Relaxed structures: R32 Ni3S2(01-12) on I41/amd NbBO4(100)

3 cells of Ni3S2(01-12) on 2 of NbBO4(100), with [2-1-10] along [001]; the film is strained by +3.0% and −3.1% in the plane and +0.3% along its normal. The learned potential PET-MAD placed the film on the substrate, for up to three pairs of terminations. DFT then relaxed up to 6 Å on each side of the interface, with the rest of the substrate held and the rest of the film rigid, and the same atoms of each slab alone.

The interface (24 B, 24 Nb, 45 Ni, 96 O and 30 S atoms), relaxed in r2SCAN+rVV10:
219
Lattice="5.4821 0 0 0 12.4323 0 0 0 46.08" pbc="T T F"
O 5.195 0 7.034
O 4.399 3.107 7.034
O 5.195 6.216 7.034
O 4.399 9.323 7.034
O 3.123 1.085 7.984
O 0.99 2.02 7.984
B 5.462 3.105 8.002
O 0.988 4.192 7.982
O 3.123 5.128 7.982
B 4.133 6.214 8.003
O 3.123 7.301 7.984
O 0.99 8.236 7.984
B 5.462 9.321 8.002
O 0.988 10.409 7.982
O 3.123 11.344 7.982
B 4.133 12.43 8.003
Nb 2.829 3.107 8.157
Nb 1.283 6.213 8.157
Nb 2.829 9.323 8.157
Nb 1.283 12.429 8.157
O 4.579 3.106 9.262
O 5.015 6.214 9.26
O 4.579 9.322 9.262
O 5.015 12.43 9.26
O 2.346 3.109 10.117
O 1.768 6.215 10.117
O 2.346 9.325 10.117
O 1.768 12.431 10.117
B 2.736 -0.001 11.239
Nb 5.471 0 11.235
O 3.688 1.111 11.243
O 0.425 1.996 11.244
B 1.376 3.107 11.239
Nb 4.123 3.108 11.235
O 0.425 4.22 11.244
O 3.688 5.104 11.244
B 2.736 6.215 11.239
Nb 5.471 6.216 11.235
O 3.688 7.328 11.243
O 0.425 8.212 11.244
B 1.376 9.323 11.239
Nb 4.123 9.324 11.235
O 0.425 10.436 11.244
O 3.688 11.32 11.244
O 1.783 0 12.346
O 2.329 3.108 12.346
O 1.783 6.216 12.346
O 2.329 9.324 12.346
O 5.07 0 13.232
O 4.524 3.108 13.232
O 5.07 6.216 13.232
O 4.524 9.324 13.232
Nb 1.371 0 14.343
B 4.112 0 14.343
O 3.153 1.111 14.343
O 0.958 1.997 14.343
B 0 3.108 14.343
Nb 2.741 3.108 14.343
O 0.958 4.219 14.343
O 3.153 5.105 14.343
Nb 1.371 6.216 14.343
B 4.112 6.216 14.343
O 3.153 7.327 14.343
O 0.958 8.213 14.343
B 0 9.324 14.343
Nb 2.741 9.324 14.343
O 0.958 10.435 14.343
O 3.153 11.321 14.343
O 5.07 0 15.454
O 4.524 3.108 15.454
O 5.07 6.216 15.454
O 4.524 9.324 15.454
O 1.783 0 16.34
O 2.329 3.108 16.34
O 1.783 6.216 16.34
O 2.329 9.324 16.34
Nb 0 0 17.451
B 2.741 0 17.451
O 3.7 1.111 17.451
O 0.412 1.997 17.451
B 1.371 3.108 17.451
Nb 4.112 3.108 17.451
O 0.412 4.219 17.451
O 3.7 5.105 17.451
Nb 0 6.216 17.451
B 2.741 6.216 17.451
O 3.7 7.327 17.451
O 0.412 8.213 17.451
B 1.371 9.324 17.451
Nb 4.112 9.324 17.451
O 0.412 10.435 17.451
O 3.7 11.321 17.451
O 1.783 0 18.562
O 2.329 3.108 18.562
O 1.783 6.216 18.562
O 2.329 9.324 18.562
O 5.07 0 19.448
O 4.524 3.108 19.448
O 5.07 6.216 19.448
O 4.524 9.324 19.448
O 3.154 7.33 20.539
O 3.158 11.324 20.543
B 4.112 12.43 20.55
O 3.16 1.112 20.56
O 0.953 1.996 20.554
Nb 2.733 3.113 20.557
B 5.481 3.108 20.55
O 0.948 4.226 20.557
O 3.158 5.109 20.561
Nb 1.374 6.226 20.563
B 4.112 6.226 20.556
O 0.952 8.217 20.559
Nb 2.741 9.325 20.561
B 5.477 9.33 20.564
O 0.958 10.438 20.56
Nb 1.382 12.429 20.559
O 4.518 3.104 21.662
O 5.061 6.252 21.682
O 4.511 9.336 21.671
O 5.072 12.412 21.673
O 2.271 3.124 22.541
O 2.311 9.298 22.55
O 1.841 6.253 22.56
O 1.845 12.403 22.557
Nb 0.04 0.024 23.636
Nb 4.053 3.121 23.631
O 3.719 1.104 23.736
O 0.379 2.017 23.727
B 1.366 3.093 23.728
O 3.711 5.096 23.709
Nb 0.052 6.189 23.668
B 2.713 6.162 23.737
O 0.386 8.23 23.748
B 1.353 9.335 23.69
Nb 4.058 9.315 23.687
O 0.392 10.437 23.659
B 2.703 0.062 23.754
O 0.391 4.195 23.811
O 3.717 7.283 23.942
O 3.708 11.365 23.916
O 1.68 0.114 24.773
O 2.407 3.057 24.751
O 1.746 6.135 24.78
O 2.329 9.364 24.753
Ni 4.385 11.016 25.735
Ni 4.329 7.08 25.802
Ni 3.484 2.652 26.264
Ni 1.609 0.968 26.557
Ni 2.14 6.04 26.635
Ni 2.23 9.989 26.55
S 5.322 1.939 27.179
S 0.032 6.045 27.241
S 0.146 10.063 27.213
S 3.003 11.971 27.2
S 2.839 8.036 27.291
S 2.75 4.221 27.485
Ni 5.036 12.214 27.845
Ni 4.836 3.982 27.931
Ni 4.891 8.086 27.996
Ni 1.498 2.838 28.525
Ni 1.626 11.141 28.644
Ni 1.525 7.04 28.731
Ni 4.891 1.835 29.346
Ni 4.909 5.983 29.388
Ni 4.971 10.148 29.366
S 0.09 3.912 30.047
S 0.118 12.21 30.029
S 2.816 1.841 30.113
S 0.107 8.091 30.095
S 2.883 10.144 30.144
S 2.843 6.006 30.172
Ni 2.161 3.919 30.779
Ni 2.177 8.106 30.826
Ni 2.167 12.228 30.805
Ni 4.286 2.896 31.523
Ni 4.286 7.04 31.523
Ni 4.286 11.184 31.523
Ni 2.166 1.845 32.249
Ni 2.166 5.989 32.249
Ni 2.166 10.133 32.249
S 2.847 3.942 32.915
S 2.847 8.087 32.915
S 2.847 12.231 32.915
S 0.103 1.883 32.995
S 0.103 6.027 32.995
S 0.103 10.171 32.995
Ni 4.914 3.975 33.66
Ni 4.914 8.12 33.66
Ni 4.914 12.264 33.66
Ni 1.553 2.942 34.401
Ni 1.553 7.086 34.401
Ni 1.553 11.23 34.401
Ni 4.902 1.879 35.098
Ni 4.902 6.023 35.098
Ni 4.902 10.167 35.098
S 0.1 3.974 35.759
S 0.1 8.118 35.759
S 0.1 12.262 35.759
S 2.834 1.94 35.886
S 2.834 6.084 35.886
S 2.834 10.228 35.886
Ni 2.155 4.058 36.573
Ni 2.155 8.202 36.573
Ni 2.155 12.346 36.573
Ni 4.279 2.94 37.229
Ni 4.279 7.084 37.229
Ni 4.279 11.228 37.229
Ni 2.142 2.01 38.069
Ni 2.142 6.154 38.069
Ni 2.142 10.298 38.069
S 2.931 4.067 38.615
S 2.931 8.211 38.615
S 2.931 12.355 38.615
S 0.126 2.211 38.893
S 0.126 6.355 38.893
S 0.126 10.499 38.893
Ni 5.024 0.183 39.059
Ni 5.024 4.327 39.059
Ni 5.024 8.471 39.059

The strained slab of R32 Ni3S2(01-12) alone (45 Ni and 30 S atoms), relaxed in r2SCAN+rVV10:
75
Lattice="5.4821 0 0 0 12.4323 0 0 0 26.88" pbc="T T F"
Ni 4.432 6.824 6.91
S 3.329 12.337 6.92
Ni 4.958 11.043 7
Ni 2.393 5.936 7.636
Ni 1.414 0.154 7.673
Ni 2.703 10.269 7.69
Ni 3.514 1.857 7.947
S 3.053 8.068 7.947
S 2.882 3.918 8.001
S 0.324 5.906 8.146
S 0.202 1.812 8.205
S 0.625 9.871 8.194
Ni 4.929 3.925 8.735
Ni 5.075 8.065 8.854
Ni 4.724 12.341 8.936
Ni 1.606 2.903 9.505
Ni 1.649 7.084 9.614
Ni 1.53 11.184 9.67
Ni 4.847 10.136 10.204
Ni 4.915 1.894 10.307
Ni 4.979 5.975 10.258
S 0.146 3.941 10.93
S 2.85 1.9 11.047
S 2.906 6.036 11.044
S 0.124 8.103 10.967
S 2.849 10.181 11.045
S 0.09 12.239 10.956
Ni 2.198 3.995 11.703
Ni 2.182 8.154 11.732
Ni 2.175 12.296 11.727
Ni 4.31 2.946 12.43
Ni 4.31 7.09 12.43
Ni 4.31 11.234 12.43
Ni 2.189 1.895 13.155
Ni 2.189 6.039 13.155
Ni 2.189 10.183 13.155
S 2.871 3.992 13.821
S 2.871 8.136 13.821
S 2.871 12.28 13.821
S 0.127 1.932 13.901
S 0.127 6.076 13.901
S 0.127 10.22 13.901
Ni 4.938 4.025 14.567
Ni 4.938 8.169 14.567
Ni 4.938 12.313 14.567
Ni 1.577 2.991 15.307
Ni 1.577 7.136 15.307
Ni 1.577 11.28 15.307
Ni 4.925 1.929 16.004
Ni 4.925 6.073 16.004
Ni 4.925 10.217 16.004
S 0.123 4.023 16.665
S 0.123 8.167 16.665
S 0.123 12.311 16.665
S 2.858 1.99 16.792
S 2.858 6.134 16.792
S 2.858 10.278 16.792
Ni 2.179 4.107 17.479
Ni 2.179 8.251 17.479
Ni 2.179 12.395 17.479
Ni 4.303 2.989 18.135
Ni 4.303 7.133 18.135
Ni 4.303 11.277 18.135
Ni 2.166 2.059 18.975
Ni 2.166 6.203 18.975
Ni 2.166 10.348 18.975
S 2.955 4.116 19.521
S 2.955 8.26 19.521
S 2.955 12.404 19.521
S 0.15 2.26 19.799
S 0.15 6.404 19.799
S 0.15 10.548 19.799
Ni 5.048 0.232 19.965
Ni 5.048 4.377 19.965
Ni 5.048 8.521 19.965

The interface (24 B, 24 Nb, 45 Ni, 96 O and 30 S atoms), relaxed in r2SCAN+rVV10:
219
Lattice="5.4821 0 0 0 12.4323 0 0 0 46.08" pbc="T T F"
O 5.195 0 6.602
O 4.399 3.107 6.602
O 5.195 6.216 6.602
O 4.399 9.323 6.602
O 0.988 4.192 7.549
O 3.123 5.128 7.55
O 0.988 10.409 7.549
O 3.123 11.344 7.55
O 3.123 1.085 7.552
O 0.99 2.02 7.552
B 5.462 3.105 7.57
B 4.133 6.214 7.571
O 3.123 7.301 7.552
O 0.99 8.236 7.552
B 5.462 9.321 7.57
B 4.133 12.43 7.571
Nb 2.829 3.107 7.725
Nb 1.283 6.213 7.724
Nb 2.829 9.323 7.725
Nb 1.283 12.429 7.724
O 4.579 3.106 8.83
O 5.015 6.214 8.828
O 4.579 9.322 8.83
O 5.015 12.43 8.828
O 2.346 3.109 9.685
O 1.768 6.215 9.685
O 2.346 9.325 9.685
O 1.768 12.431 9.685
B 2.736 -0.001 10.807
Nb 5.471 0 10.803
O 3.688 1.111 10.811
O 0.425 1.996 10.812
B 1.376 3.107 10.807
Nb 4.123 3.108 10.803
O 0.425 4.22 10.812
O 3.688 5.104 10.812
B 2.736 6.215 10.807
Nb 5.471 6.216 10.803
O 3.688 7.328 10.811
O 0.425 8.212 10.812
B 1.376 9.323 10.807
Nb 4.123 9.324 10.803
O 0.425 10.436 10.812
O 3.688 11.32 10.812
O 1.783 0 11.914
O 2.329 3.108 11.914
O 1.783 6.216 11.914
O 2.329 9.324 11.914
O 5.07 0 12.8
O 4.524 3.108 12.8
O 5.07 6.216 12.8
O 4.524 9.324 12.8
Nb 1.371 0 13.911
B 4.112 0 13.911
O 3.153 1.111 13.911
O 0.958 1.997 13.911
B 0 3.108 13.911
Nb 2.741 3.108 13.911
O 0.958 4.219 13.911
O 3.153 5.105 13.911
Nb 1.371 6.216 13.911
B 4.112 6.216 13.911
O 3.153 7.327 13.911
O 0.958 8.213 13.911
B 0 9.324 13.911
Nb 2.741 9.324 13.911
O 0.958 10.435 13.911
O 3.153 11.321 13.911
O 5.07 0 15.022
O 4.524 3.108 15.022
O 5.07 6.216 15.022
O 4.524 9.324 15.022
O 1.783 0 15.908
O 2.329 3.108 15.908
O 1.783 6.216 15.908
O 2.329 9.324 15.908
Nb 0 0 17.019
B 2.741 0 17.019
O 3.7 1.111 17.019
O 0.412 1.997 17.019
B 1.371 3.108 17.019
Nb 4.112 3.108 17.019
O 0.412 4.219 17.019
O 3.7 5.105 17.019
Nb 0 6.216 17.019
B 2.741 6.216 17.019
O 3.7 7.327 17.019
O 0.412 8.213 17.019
B 1.371 9.324 17.019
Nb 4.112 9.324 17.019
O 0.412 10.435 17.019
O 3.7 11.321 17.019
O 1.783 0 18.13
O 2.329 3.108 18.13
O 1.783 6.216 18.13
O 2.329 9.324 18.13
O 5.07 0 19.016
O 4.524 3.108 19.016
O 5.07 6.216 19.016
O 4.524 9.324 19.016
Nb 1.385 0.002 20.126
B 4.118 0.002 20.125
O 3.165 1.112 20.13
O 0.95 1.997 20.123
Nb 2.728 3.108 20.126
B 5.481 3.107 20.118
O 0.95 4.217 20.132
O 3.165 5.102 20.117
Nb 1.382 6.218 20.114
B 4.11 6.218 20.11
O 3.165 7.334 20.113
O 0.951 8.219 20.13
Nb 2.728 9.328 20.126
B 5.481 9.328 20.117
O 0.949 10.44 20.123
O 3.166 11.324 20.133
O 4.508 3.098 21.248
O 5.084 6.222 21.228
O 4.51 9.337 21.248
O 5.093 0.005 21.26
O 1.835 0.007 22.133
O 2.282 3.076 22.135
O 1.844 6.227 22.071
O 2.285 9.363 22.132
Nb 0.069 0.01 23.226
Nb 4.068 3.129 23.203
Nb 0.053 6.224 23.17
Nb 4.072 9.318 23.203
B 2.756 0.006 23.319
B 1.385 3.139 23.335
O 0.368 4.202 23.301
O 3.732 5.141 23.341
B 2.714 6.222 23.298
O 0.375 8.244 23.314
B 1.387 9.314 23.331
O 3.745 1.104 23.378
O 0.395 2.031 23.445
O 3.731 7.307 23.358
O 0.396 10.417 23.432
O 3.75 11.346 23.376
O 1.75 0.001 24.343
O 1.632 6.21 24.258
O 2.426 9.224 24.346
O 2.419 3.255 24.352
Ni 2.053 0.093 26.246
Ni 2.202 4.113 26.162
Ni 2.238 8.524 26.186
S 2.803 6.34 26.718
S 0.079 4.277 26.806
S 0.081 8.455 26.808
S 5.417 0.146 26.868
S 2.679 2.114 26.889
S 2.676 10.561 26.899
Ni 4.855 6.327 27.403
Ni 4.746 2.185 27.477
Ni 4.744 10.455 27.469
Ni 1.513 5.309 28.179
Ni 1.388 1.13 28.301
Ni 1.427 9.459 28.279
Ni 4.845 4.256 28.906
Ni 4.803 8.37 28.908
Ni 4.773 0.081 28.961
S 5.461 2.212 29.632
S 0.022 6.331 29.572
S 5.454 10.478 29.627
S 2.724 0.114 29.745
S 2.768 4.277 29.708
S 2.746 8.396 29.72
Ni 2.057 2.23 30.388
Ni 2.076 6.355 30.37
Ni 2.047 10.497 30.403
Ni 4.179 1.175 31.098
Ni 4.2 5.311 31.077
Ni 4.18 9.442 31.087
Ni 2.062 0.11 31.824
Ni 2.062 4.254 31.824
Ni 2.062 8.398 31.824
S 2.743 2.207 32.49
S 2.743 6.351 32.49
S 2.743 10.495 32.49
S 5.481 0.147 32.57
S 5.481 4.291 32.57
S 5.481 8.435 32.57
Ni 4.81 2.24 33.236
Ni 4.81 6.384 33.236
Ni 4.81 10.528 33.236
Ni 1.441 1.201 33.964
Ni 1.441 5.345 33.964
Ni 1.441 9.489 33.964
Ni 4.804 0.144 34.68
Ni 4.804 4.288 34.68
Ni 4.804 8.432 34.68
S 5.474 2.238 35.348
S 5.474 6.382 35.348
S 5.474 10.526 35.348
S 2.738 0.206 35.438
S 2.738 4.35 35.438
S 2.738 8.494 35.438
Ni 2.057 2.309 36.106
Ni 2.057 6.453 36.106
Ni 2.057 10.597 36.106
Ni 4.185 1.213 36.819
Ni 4.185 5.357 36.819
Ni 4.185 9.502 36.819
Ni 2.024 0.243 37.542
Ni 2.024 4.387 37.542
Ni 2.024 8.531 37.542
S 2.81 2.404 38.163
S 2.81 6.548 38.163
S 2.81 10.692 38.163
S 5.463 0.382 38.533
S 5.463 4.526 38.533
S 5.463 8.67 38.533
Ni 4.828 2.507 38.755
Ni 4.828 6.651 38.755
Ni 4.828 10.795 38.755
Ni 1.414 1.625 39.445
Ni 1.414 5.769 39.445
Ni 1.414 9.913 39.445

The strained slab of R32 Ni3S2(01-12) alone (45 Ni and 30 S atoms), relaxed in r2SCAN+rVV10:
75
Lattice="5.4821 0 0 0 12.4323 0 0 0 26.88" pbc="T T F"
S 2.988 1.508 7.028
S 2.988 5.653 7.028
S 2.988 9.797 7.028
S 0.311 4.087 7.38
S 0.311 8.231 7.38
S 0.311 12.375 7.38
Ni 2.418 3.502 7.571
Ni 2.418 7.646 7.571
Ni 2.418 11.79 7.571
Ni 4.861 2.128 7.918
Ni 4.861 6.272 7.918
Ni 4.861 10.416 7.918
Ni 1.529 1.249 8.761
Ni 1.529 5.393 8.761
Ni 1.529 9.537 8.761
Ni 4.813 0.102 9.361
Ni 4.813 4.246 9.361
Ni 4.813 8.39 9.361
S 0.015 2.216 10.104
S 0.015 6.36 10.104
S 0.015 10.504 10.104
S 2.763 0.163 10.222
S 2.763 4.307 10.222
S 2.763 8.451 10.222
Ni 2.077 2.28 10.898
Ni 2.077 6.424 10.897
Ni 2.077 10.568 10.898
Ni 4.217 1.189 11.568
Ni 4.217 5.333 11.568
Ni 4.217 9.478 11.568
Ni 2.096 0.148 12.322
Ni 2.096 4.292 12.322
Ni 2.096 8.436 12.322
S 2.778 2.245 12.989
S 2.778 6.389 12.989
S 2.778 10.534 12.989
S 0.034 0.185 13.069
S 0.034 4.33 13.069
S 0.034 8.474 13.069
Ni 4.845 2.278 13.734
Ni 4.845 6.422 13.734
Ni 4.845 10.566 13.734
Ni 1.475 1.239 14.462
Ni 1.475 5.383 14.462
Ni 1.475 9.527 14.462
Ni 4.839 0.182 15.178
Ni 4.839 4.326 15.178
Ni 4.839 8.47 15.178
S 0.027 2.276 15.846
S 0.027 6.42 15.846
S 0.027 10.564 15.846
S 2.773 0.244 15.937
S 2.773 4.388 15.937
S 2.773 8.532 15.937
Ni 2.092 2.347 16.604
Ni 2.092 6.491 16.604
Ni 2.092 10.635 16.604
Ni 4.219 1.251 17.317
Ni 4.219 5.396 17.317
Ni 4.219 9.54 17.317
Ni 2.058 0.281 18.041
Ni 2.058 4.425 18.041
Ni 2.058 8.569 18.041
S 2.845 2.442 18.661
S 2.845 6.586 18.661
S 2.845 10.73 18.661
S 0.015 0.42 19.032
S 0.015 4.564 19.032
S 0.015 8.708 19.032
Ni 4.863 2.545 19.253
Ni 4.863 6.689 19.253
Ni 4.863 10.833 19.253
Ni 1.449 1.663 19.943
Ni 1.449 5.807 19.943
Ni 1.449 9.951 19.943

The interface (24 B, 24 Nb, 45 Ni, 96 O and 30 S atoms), relaxed in r2SCAN+rVV10:
219
Lattice="5.4821 0 0 0 12.4323 0 0 0 48" pbc="T T F"
O 5.195 0 7.352
O 4.399 3.107 7.353
O 5.195 6.216 7.352
O 4.399 9.323 7.353
O 3.123 1.085 8.302
O 0.99 2.02 8.302
B 5.462 3.105 8.321
O 0.988 4.192 8.3
O 3.123 5.128 8.3
B 4.133 6.214 8.322
O 3.123 7.301 8.302
O 0.99 8.236 8.302
B 5.462 9.321 8.321
O 0.988 10.409 8.3
O 3.123 11.344 8.3
B 4.133 12.43 8.322
Nb 2.829 3.107 8.476
Nb 1.283 6.213 8.475
Nb 2.829 9.323 8.476
Nb 1.283 12.429 8.475
O 4.579 3.106 9.58
O 5.015 6.214 9.578
O 4.579 9.322 9.58
O 5.015 12.43 9.578
O 2.346 3.109 10.435
O 1.768 6.215 10.435
O 2.346 9.325 10.435
O 1.768 12.431 10.435
B 2.736 -0.001 11.557
Nb 5.471 0 11.553
O 3.688 1.111 11.561
O 0.425 1.996 11.562
B 1.376 3.107 11.557
Nb 4.123 3.108 11.553
O 0.425 4.22 11.562
O 3.688 5.104 11.562
B 2.736 6.215 11.557
Nb 5.471 6.216 11.553
O 3.688 7.328 11.561
O 0.425 8.212 11.562
B 1.376 9.323 11.557
Nb 4.123 9.324 11.553
O 0.425 10.436 11.562
O 3.688 11.32 11.562
O 1.783 0 12.664
O 2.329 3.108 12.664
O 1.783 6.216 12.664
O 2.329 9.324 12.664
O 5.07 0 13.55
O 4.524 3.108 13.55
O 5.07 6.216 13.55
O 4.524 9.324 13.55
Nb 1.371 0 14.661
B 4.112 0 14.661
O 3.153 1.111 14.661
O 0.958 1.997 14.661
B 0 3.108 14.661
Nb 2.741 3.108 14.661
O 0.958 4.219 14.661
O 3.153 5.105 14.661
Nb 1.371 6.216 14.661
B 4.112 6.216 14.661
O 3.153 7.327 14.661
O 0.958 8.213 14.661
B 0 9.324 14.661
Nb 2.741 9.324 14.661
O 0.958 10.435 14.661
O 3.153 11.321 14.661
O 5.07 0 15.772
O 4.524 3.108 15.772
O 5.07 6.216 15.772
O 4.524 9.324 15.772
O 1.783 0 16.658
O 2.329 3.108 16.658
O 1.783 6.216 16.658
O 2.329 9.324 16.658
Nb 0 0 17.769
B 2.741 0 17.769
O 3.7 1.111 17.769
O 0.412 1.997 17.769
B 1.371 3.108 17.769
Nb 4.112 3.108 17.769
O 0.412 4.219 17.769
O 3.7 5.105 17.769
Nb 0 6.216 17.769
B 2.741 6.216 17.769
O 3.7 7.327 17.769
O 0.412 8.213 17.769
B 1.371 9.324 17.769
Nb 4.112 9.324 17.769
O 0.412 10.435 17.769
O 3.7 11.321 17.769
O 1.783 0 18.88
O 2.329 3.108 18.88
O 1.783 6.216 18.88
O 2.329 9.324 18.88
O 5.07 0 19.766
O 4.524 3.108 19.766
O 5.07 6.216 19.766
O 4.524 9.324 19.766
Nb 1.378 0.006 20.874
B 4.117 -0.001 20.879
O 3.164 1.112 20.874
O 0.95 1.997 20.872
Nb 2.737 3.108 20.874
B 5.476 3.108 20.88
O 0.951 4.219 20.87
O 3.164 5.105 20.872
Nb 1.378 6.21 20.872
B 4.117 6.217 20.879
O 3.163 7.328 20.882
O 0.955 8.213 20.876
B 0.003 9.324 20.866
Nb 2.733 9.324 20.884
O 0.956 10.435 20.875
O 3.162 11.32 20.882
O 5.094 0.008 21.993
O 4.505 3.11 21.997
O 5.095 6.205 21.993
O 4.519 9.325 21.981
O 2.287 3.112 22.848
O 1.818 6.177 22.849
O 1.815 0.035 22.851
O 2.296 9.325 22.886
O 3.715 7.324 23.937
Nb 4.088 9.323 23.94
O 3.714 11.325 23.946
Nb 0.073 0.001 23.975
O 0.367 2.013 24.048
Nb 4.015 3.113 23.985
Nb 0.079 6.218 23.973
B 2.719 6.23 24.044
B 2.718 12.421 24.047
O 3.728 1.072 24.148
B 1.362 3.109 24.05
O 0.367 4.205 24.055
O 0.416 8.238 24.086
B 1.414 9.325 24.09
O 0.415 10.411 24.084
O 3.731 5.148 24.158
O 2.35 3.11 25.069
O 1.711 6.237 25.073
O 2.48 9.324 25.136
O 1.709 12.417 25.077
S 4.652 3.046 26.609
S 4.548 7.178 26.59
S 4.579 11.383 26.598
Ni 3.744 9.271 26.794
Ni 3.888 5.136 27.044
Ni 3.902 1.023 27.053
Ni 0.376 4.076 27.996
Ni 0.233 8.238 27.972
Ni 0.317 12.335 28.031
Ni 3.593 3.06 28.531
Ni 3.514 7.186 28.512
Ni 3.538 11.342 28.502
S 4.221 9.314 29.142
S 4.269 1.013 29.225
S 4.268 5.164 29.201
S 1.592 3.046 29.346
S 1.518 7.223 29.316
S 1.563 11.33 29.357
Ni 0.861 1.071 30.028
Ni 0.852 5.221 30.015
Ni 0.822 9.351 30.006
Ni 2.999 4.14 30.688
Ni 2.986 8.284 30.674
Ni 2.992 12.42 30.695
Ni 0.877 3.106 31.434
Ni 0.873 7.244 31.43
Ni 0.875 11.384 31.439
S 1.557 1.047 32.12
S 1.557 5.192 32.111
S 1.556 9.326 32.104
S 4.291 3.125 32.177
S 4.291 7.269 32.177
S 4.291 11.413 32.177
Ni 3.62 1.074 32.842
Ni 3.62 5.218 32.842
Ni 3.62 9.362 32.842
Ni 0.251 0.035 33.57
Ni 0.251 4.179 33.57
Ni 0.251 8.323 33.57
Ni 3.612 3.128 34.295
Ni 3.612 7.272 34.295
Ni 3.612 11.416 34.295
S 4.294 1.081 34.962
S 1.55 3.165 35.041
S 4.294 5.225 34.962
S 1.55 7.309 35.041
S 4.294 9.369 34.962
S 1.55 11.453 35.041
Ni 0.88 1.12 35.703
Ni 0.88 5.264 35.703
Ni 0.88 9.408 35.703
Ni 2.997 0.055 36.453
Ni 2.997 4.199 36.453
Ni 2.997 8.343 36.453
Ni 0.848 3.174 37.15
Ni 0.848 7.318 37.15
Ni 0.848 11.462 37.15
S 1.554 1.149 37.792
S 1.554 5.293 37.792
S 1.554 9.437 37.792
S 4.272 3.163 37.936
S 4.272 7.307 37.936
S 4.272 11.451 37.936
Ni 3.523 1.093 38.638
Ni 3.523 5.237 38.638
Ni 3.523 9.381 38.638
Ni 0.269 0.244 39.164
Ni 0.269 4.388 39.164
Ni 0.269 8.532 39.164
Ni 3.954 3.068 40.064
Ni 3.954 7.212 40.064
Ni 3.954 11.356 40.064
S 4.39 1.001 40.688
S 4.39 5.145 40.688
S 4.39 9.289 40.688

The strained slab of R32 Ni3S2(01-12) alone (45 Ni and 30 S atoms), relaxed in r2SCAN+rVV10:
75
Lattice="5.4821 0 0 0 12.4323 0 0 0 28" pbc="T T F"
S 4.458 3.208 6.913
S 4.458 7.352 6.913
S 4.458 11.496 6.913
Ni 3.944 1.138 7.509
Ni 3.944 5.282 7.509
Ni 3.944 9.427 7.509
Ni 0.308 4.038 8.405
Ni 0.308 8.182 8.405
Ni 0.308 12.327 8.405
Ni 3.581 3.126 8.947
Ni 3.581 7.271 8.947
Ni 3.581 11.415 8.947
S 4.28 1.07 9.654
S 4.28 5.215 9.654
S 4.28 9.359 9.654
S 1.58 3.074 9.757
S 1.58 7.218 9.757
S 1.58 11.362 9.757
Ni 0.869 1.07 10.433
Ni 0.869 5.214 10.433
Ni 0.869 9.358 10.433
Ni 3.008 0.021 11.12
Ni 3.008 4.165 11.12
Ni 3.008 8.309 11.12
Ni 0.891 3.11 11.857
Ni 0.891 7.255 11.857
Ni 0.891 11.399 11.857
S 1.57 1.059 12.539
S 1.57 5.204 12.539
S 1.57 9.348 12.539
S 4.306 3.141 12.605
S 4.306 7.285 12.605
S 4.306 11.429 12.605
Ni 3.635 1.09 13.27
Ni 3.635 5.234 13.27
Ni 3.635 9.378 13.27
Ni 0.266 0.051 13.998
Ni 0.266 4.195 13.998
Ni 0.266 8.339 13.998
Ni 3.627 3.144 14.723
Ni 3.627 7.288 14.723
Ni 3.627 11.432 14.723
S 4.309 1.097 15.389
S 4.309 5.241 15.389
S 4.309 9.385 15.389
S 1.565 3.181 15.469
S 1.565 7.325 15.469
S 1.565 11.469 15.469
Ni 0.895 1.136 16.131
Ni 0.895 5.28 16.131
Ni 0.895 9.424 16.131
Ni 3.011 0.071 16.881
Ni 3.011 4.215 16.881
Ni 3.011 8.359 16.881
Ni 0.863 3.189 17.578
Ni 0.863 7.334 17.578
Ni 0.863 11.478 17.578
S 1.569 1.164 18.22
S 1.569 5.309 18.22
S 1.569 9.453 18.22
S 4.287 3.179 18.364
S 4.287 7.323 18.364
S 4.287 11.467 18.364
Ni 3.538 1.109 19.066
Ni 3.538 5.253 19.066
Ni 3.538 9.397 19.066
Ni 0.284 0.26 19.591
Ni 0.284 4.404 19.591
Ni 0.284 8.548 19.591
Ni 3.969 3.084 20.492
Ni 3.969 7.228 20.492
Ni 3.969 11.372 20.492
S 4.405 1.017 21.116
S 4.405 5.161 21.116
S 4.405 9.305 21.116
